Relaxed structures: P63/mmc MoS2(0001) on R-3 CaPdF6(01-12)

10 cells of MoS2(0001) on 3 of CaPdF6(01-12), with [1-100] along [01-1-1]; the film is strained by +3.7% and −4.4% in the plane and +1.0% along its normal. The learned potential PET-MAD placed the film on the substrate, for up to three pairs of terminations. DFT then relaxed up to 6 Å on each side of the interface, with the rest of the substrate held and the rest of the film rigid, and the same atoms of each slab alone.

The interface (15 Ca, 90 F, 40 Mo, 15 Pd and 80 S atoms), relaxed in r2SCAN+rVV10:
240
Lattice="0 5.7043 0 -15.1742 0 0 0 0 56" pbc="T T F"
F -11.739 5.679 6.765
F -6.681 5.679 6.765
F -1.623 5.679 6.765
F -14.136 0.579 7.782
F -9.078 0.579 7.782
F -4.02 0.579 7.782
F -13.316 3.657 7.756
F -8.258 3.657 7.756
F -3.2 3.657 7.756
Pd -12.595 5.327 8.398
Pd -7.537 5.327 8.398
Pd -2.479 5.327 8.398
Ca -15.08 2.443 8.525
Ca -10.022 2.443 8.525
Ca -4.964 2.443 8.525
F -11.893 1.287 9.041
F -6.835 1.287 9.041
F -1.777 1.287 9.041
F -11.06 4.363 9.009
F -6.002 4.363 9.009
F -0.944 4.363 9.009
F -13.442 4.961 10.112
F -8.384 4.961 10.112
F -3.326 4.961 10.112
F -14.287 2.137 10.555
F -9.229 2.137 10.555
F -4.171 2.137 10.555
F -11.645 2.762 11.55
F -6.587 2.762 11.55
F -1.529 2.762 11.55
F -10.807 0.155 11.599
F -5.749 0.155 11.599
F -0.691 0.155 11.599
Pd -10.116 1.829 12.222
Pd -5.058 1.829 12.222
Pd 0 1.829 12.222
Ca -12.645 4.681 12.222
Ca -7.587 4.681 12.222
Ca -2.529 4.681 12.222
F -14.486 3.507 12.834
F -9.428 3.507 12.834
F -4.369 3.507 12.834
F -13.63 0.909 12.882
F -8.572 0.909 12.882
F -3.514 0.909 12.882
F -10.971 1.52 13.907
F -5.913 1.52 13.907
F -0.855 1.52 13.907
F -11.79 4.38 14.301
F -6.732 4.38 14.301
F -1.674 4.38 14.301
F -14.189 4.991 15.325
F -9.131 4.991 15.325
F -4.073 4.991 15.325
F -13.334 2.394 15.373
F -8.276 2.394 15.373
F -3.218 2.394 15.373
Ca -10.116 1.219 15.985
Ca -5.058 1.219 15.985
Ca 0 1.219 15.985
Pd -12.645 4.071 15.985
Pd -7.587 4.071 15.985
Pd -2.529 4.071 15.985
F -11.957 0.045 16.597
F -6.899 0.045 16.597
F -1.84 0.045 16.597
F -11.101 3.152 16.645
F -6.043 3.152 16.645
F -0.985 3.152 16.645
F -13.5 3.762 17.669
F -8.442 3.762 17.669
F -3.384 3.762 17.669
F -14.319 0.919 18.063
F -9.261 0.919 18.063
F -4.203 0.919 18.063
F -11.66 1.529 19.088
F -6.602 1.529 19.088
F -1.544 1.529 19.088
F -10.805 4.636 19.136
F -5.747 4.636 19.136
F -0.689 4.636 19.136
Pd -15.168 0.598 19.743
Pd -10.116 0.606 19.744
Pd -5.06 0.605 19.74
Ca -12.606 3.452 19.782
Ca -7.561 3.456 19.775
Ca -2.498 3.453 19.79
F -14.421 2.25 20.368
F -9.389 2.267 20.379
F -4.332 2.261 20.371
F -13.666 5.332 20.479
F -8.642 5.318 20.536
F -3.573 5.336 20.524
F -11.032 0.342 21.396
F -5.978 0.316 21.39
F -0.875 0.259 21.411
F -1.419 3.029 21.769
F -6.562 3.209 21.813
F -11.578 3.312 21.861
F -13.092 1.153 22.829
F -3.739 3.61 22.834
F -8.023 1.054 22.927
F -2.918 1.026 23.008
F -13.874 3.744 23.14
F -8.8 3.643 23.177
Ca -9.901 5.532 23.204
Ca -4.802 5.503 23.166
Ca -14.942 5.674 23.291
Pd -2.197 2.724 23.528
Pd -12.308 2.732 23.577
Pd -7.208 2.666 23.578
F -10.748 1.72 24.032
F -5.615 1.694 23.991
F -1.478 4.421 24.085
F -0.649 1.811 24.195
F -6.39 4.28 24.247
F -11.52 4.33 24.317
F -13.075 2.168 25.199
F -3.024 2.51 25.197
F -7.879 2.161 25.257
S -14.7 0.916 27.536
S -11.658 0.914 27.55
S -5.602 0.92 27.55
S -2.565 0.907 27.549
S -13.182 3.789 27.549
S -10.144 3.771 27.543
S -4.09 3.778 27.547
S -1.048 3.768 27.532
S -8.637 0.913 27.567
S -7.117 3.784 27.562
Mo -14.701 2.804 29.091
Mo -11.667 2.8 29.098
Mo -8.633 2.801 29.11
Mo -5.599 2.803 29.108
Mo -2.566 2.798 29.092
Mo -10.153 5.648 29.118
Mo -1.045 5.645 29.099
Mo -13.183 5.656 29.105
Mo -7.114 5.653 29.118
Mo -4.082 5.651 29.11
S -1.046 3.766 30.648
S -14.705 0.924 30.65
S -11.671 0.925 30.662
S -8.635 0.921 30.67
S -5.594 0.924 30.666
S -2.558 0.92 30.654
S -13.188 3.772 30.653
S -10.155 3.766 30.663
S -7.115 3.771 30.668
S -4.076 3.769 30.658
S -14.705 2.754 33.742
S -11.67 2.754 33.742
S -8.636 2.754 33.742
S -5.601 2.754 33.742
S -2.566 2.754 33.742
S -13.188 5.606 33.742
S -10.153 5.606 33.742
S -7.118 5.606 33.742
S -4.083 5.606 33.742
S -1.048 5.606 33.742
Mo -14.705 0.873 35.301
Mo -11.671 0.873 35.301
Mo -8.636 0.873 35.301
Mo -5.601 0.873 35.301
Mo -2.566 0.873 35.301
Mo -13.188 3.725 35.301
Mo -10.153 3.725 35.301
Mo -7.118 3.725 35.301
Mo -4.083 3.725 35.301
Mo -1.049 3.725 35.301
S -14.705 2.754 36.86
S -11.67 2.754 36.86
S -8.635 2.754 36.86
S -5.601 2.754 36.86
S -2.566 2.754 36.86
S -13.188 5.606 36.86
S -10.153 5.606 36.86
S -7.118 5.606 36.86
S -4.083 5.606 36.86
S -1.048 5.606 36.86
S -14.705 0.87 39.999
S -11.671 0.87 39.999
S -8.636 0.87 39.999
S -5.601 0.87 39.999
S -2.566 0.87 39.999
S -13.188 3.723 39.999
S -10.153 3.723 39.999
S -7.118 3.723 39.999
S -4.083 3.723 39.999
S -1.049 3.723 39.999
Mo -14.706 2.752 41.559
Mo -11.671 2.752 41.559
Mo -8.636 2.752 41.559
Mo -5.601 2.752 41.559
Mo -2.566 2.752 41.559
Mo -13.188 5.604 41.559
Mo -10.153 5.604 41.559
Mo -7.119 5.604 41.559
Mo -4.084 5.604 41.559
Mo -1.049 5.604 41.559
S -14.705 0.87 43.119
S -11.67 0.87 43.119
S -8.635 0.87 43.119
S -5.601 0.87 43.119
S -2.566 0.87 43.119
S -13.188 3.722 43.119
S -10.153 3.722 43.119
S -7.118 3.722 43.119
S -4.083 3.722 43.119
S -1.048 3.722 43.119
S -14.717 2.74 46.182
S -11.683 2.74 46.182
S -8.648 2.74 46.182
S -5.613 2.74 46.182
S -2.578 2.74 46.182
S -13.2 5.592 46.182
S -10.165 5.592 46.182
S -7.13 5.592 46.182
S -4.095 5.592 46.182
S -1.061 5.592 46.182
Mo -14.717 0.859 47.741
Mo -11.682 0.859 47.741
Mo -8.648 0.859 47.741
Mo -5.613 0.859 47.741
Mo -2.578 0.859 47.741
Mo -13.2 3.711 47.741
Mo -10.165 3.711 47.741
Mo -7.13 3.711 47.741
Mo -4.095 3.711 47.741
Mo -1.06 3.711 47.741
S -14.716 2.742 49.3
S -11.682 2.742 49.3
S -8.647 2.742 49.3
S -5.612 2.742 49.3
S -2.577 2.742 49.3
S -13.199 5.594 49.3
S -10.164 5.594 49.3
S -7.129 5.594 49.3
S -4.095 5.594 49.3
S -1.06 5.594 49.3

The strained slab of P63/mmc MoS2(0001) alone (40 Mo and 80 S atoms), relaxed in r2SCAN+rVV10:
120
Lattice="0 5.7043 0 -15.1742 0 0 0 0 35.84" pbc="T T F"
S -14.707 0.895 7.05
S -11.672 0.896 7.051
S -8.637 0.896 7.051
S -5.602 0.896 7.05
S -2.567 0.896 7.05
S -13.189 3.749 7.05
S -10.154 3.749 7.05
S -7.12 3.749 7.051
S -4.085 3.749 7.05
S -1.05 3.748 7.051
Mo -14.708 2.778 8.61
Mo -11.673 2.779 8.61
Mo -8.638 2.779 8.61
Mo -5.603 2.779 8.61
Mo -2.568 2.78 8.61
Mo -13.19 5.631 8.61
Mo -10.156 5.631 8.61
Mo -7.121 5.631 8.61
Mo -4.086 5.631 8.61
Mo -1.051 5.631 8.61
S -14.707 0.9 10.169
S -11.672 0.9 10.169
S -8.637 0.901 10.169
S -5.603 0.901 10.169
S -2.568 0.901 10.169
S -13.189 3.753 10.169
S -10.155 3.753 10.169
S -7.12 3.753 10.169
S -4.085 3.753 10.169
S -1.05 3.753 10.169
S -14.714 2.771 13.232
S -11.679 2.771 13.232
S -8.644 2.771 13.232
S -5.609 2.771 13.232
S -2.575 2.771 13.232
S -13.197 5.623 13.232
S -10.162 5.623 13.232
S -7.127 5.623 13.232
S -4.092 5.623 13.232
S -1.057 5.623 13.232
Mo -14.714 0.89 14.791
Mo -11.679 0.89 14.791
Mo -8.644 0.89 14.791
Mo -5.61 0.89 14.791
Mo -2.575 0.89 14.791
Mo -13.197 3.742 14.791
Mo -10.162 3.742 14.791
Mo -7.127 3.742 14.791
Mo -4.092 3.742 14.791
Mo -1.057 3.742 14.791
S -14.714 2.771 16.351
S -11.679 2.771 16.351
S -8.644 2.771 16.351
S -5.609 2.771 16.351
S -2.575 2.771 16.351
S -13.197 5.623 16.351
S -10.162 5.623 16.351
S -7.127 5.623 16.351
S -4.092 5.623 16.351
S -1.057 5.623 16.351
S -14.714 0.887 19.489
S -11.679 0.887 19.489
S -8.644 0.887 19.489
S -5.61 0.887 19.489
S -2.575 0.887 19.489
S -13.197 3.74 19.489
S -10.162 3.74 19.489
S -7.127 3.74 19.489
S -4.092 3.74 19.489
S -1.057 3.74 19.489
Mo -14.714 2.769 21.049
Mo -11.68 2.769 21.049
Mo -8.645 2.769 21.049
Mo -5.61 2.769 21.049
Mo -2.575 2.769 21.049
Mo -13.197 5.621 21.049
Mo -10.162 5.621 21.049
Mo -7.127 5.621 21.049
Mo -4.093 5.621 21.049
Mo -1.058 5.621 21.049
S -14.714 0.887 22.609
S -11.679 0.887 22.609
S -8.644 0.887 22.609
S -5.609 0.887 22.609
S -2.574 0.887 22.609
S -13.196 3.739 22.609
S -10.162 3.739 22.609
S -7.127 3.739 22.609
S -4.092 3.739 22.609
S -1.057 3.739 22.609
S -14.726 2.757 25.672
S -11.691 2.757 25.672
S -8.657 2.757 25.672
S -5.622 2.757 25.672
S -2.587 2.757 25.672
S -13.209 5.609 25.672
S -10.174 5.609 25.672
S -7.139 5.609 25.672
S -4.104 5.609 25.672
S -1.069 5.609 25.672
Mo -14.726 0.876 27.231
Mo -11.691 0.876 27.231
Mo -8.656 0.876 27.231
Mo -5.622 0.876 27.231
Mo -2.587 0.876 27.231
Mo -13.209 3.728 27.231
Mo -10.174 3.728 27.231
Mo -7.139 3.728 27.231
Mo -4.104 3.728 27.231
Mo -1.069 3.728 27.231
S -14.725 2.759 28.79
S -11.69 2.759 28.79
S -8.656 2.759 28.79
S -5.621 2.759 28.79
S -2.586 2.759 28.79
S -13.208 5.612 28.79
S -10.173 5.612 28.79
S -7.138 5.612 28.79
S -4.103 5.612 28.79
S -1.069 5.612 28.79
